Relaxed point defects in AsAgLi2Te2Ba2 (P3m1)

Each is one defect in a periodic cell, named by the atoms that it adds and removes. Nearby atoms may have rearranged, and its site needn't be the most stable one. Unless it was free, the lattice is the bulk crystal's, which may come from another functional.

One Te vacancy (Ag9As9Ba18Li18Te17, net moment 0.8 μB), relaxed in r2SCAN+rVV10:
71
Lattice="13.9159 0 0 -20.8738 12.0515 0 6.9579 4.0172 12.6153" pbc="T T T"
Ag 9.277 2.692 0.172
Ag -6.946 6.688 0.172
Ag -2.331 6.688 0.172
Ag 2.319 6.694 0.214
Ag -13.917 10.713 0.214
Ag -9.276 10.713 0.214
Ag 0.001 2.678 0.253
Ag 4.638 2.678 0.253
Ag -4.639 10.714 0.253
Li 7.009 1.39 1.131
Li 11.546 1.39 1.131
Li -4.639 5.356 1.135
Li -0.07 5.375 1.131
Li 4.708 5.375 1.131
Li -6.939 9.304 1.131
Li -2.338 9.304 1.131
Li -11.597 9.373 1.145
Li 2.319 1.339 1.326
Li 2.319 4.557 2.54
Li -15.767 11.781 2.54
Li -7.426 11.781 2.54
Li -2.34 4.029 2.621
Li 6.978 4.029 2.621
Li -9.296 8.045 2.621
Li -4.639 8.011 2.621
Li 0.019 8.045 2.621
Li -11.597 12.03 2.621
Te 6.953 1.354 3.839
Te 11.601 1.354 3.839
Te -0.01 5.345 3.839
Te 4.649 5.345 3.839
Te -4.639 5.356 3.832
Te -11.597 9.373 3.842
Te -6.943 9.37 3.839
Te -2.334 9.37 3.839
Ba 2.319 4.017 6.093
Ba 6.971 4.025 6.104
Ba 11.583 4.025 6.104
Ba -4.639 8.019 6.104
Ba -0.002 8.033 6.102
Ba 4.64 8.033 6.102
Ba -11.597 12.053 6.102
Ba -6.958 12.052 6.093
Ba -2.319 12.052 6.093
Te 4.636 2.677 8.212
Te 9.277 2.686 8.244
Te 13.918 2.677 8.212
Te -2.326 6.691 8.244
Te 2.319 6.671 8.214
Te 6.965 6.691 8.244
Te -9.256 10.725 8.214
Te -4.639 10.715 8.212
Te -0.021 10.725 8.214
Ba 4.643 5.351 10.391
Ba 9.277 5.356 10.448
Ba 13.911 5.351 10.391
Ba -2.326 9.372 10.391
Ba 2.319 9.373 10.369
Ba 6.965 9.372 10.391
Ba -9.275 13.397 10.391
Ba -4.639 13.391 10.385
Ba -0.002 13.397 10.391
As 6.96 4.018 12.613
As 11.595 4.018 12.613
As 16.235 4.019 12.573
As -0.001 8.034 12.561
As 4.64 8.034 12.561
As 9.277 8.032 12.613
As -6.96 12.05 12.573
As -2.317 12.05 12.573
As 2.319 12.053 12.561
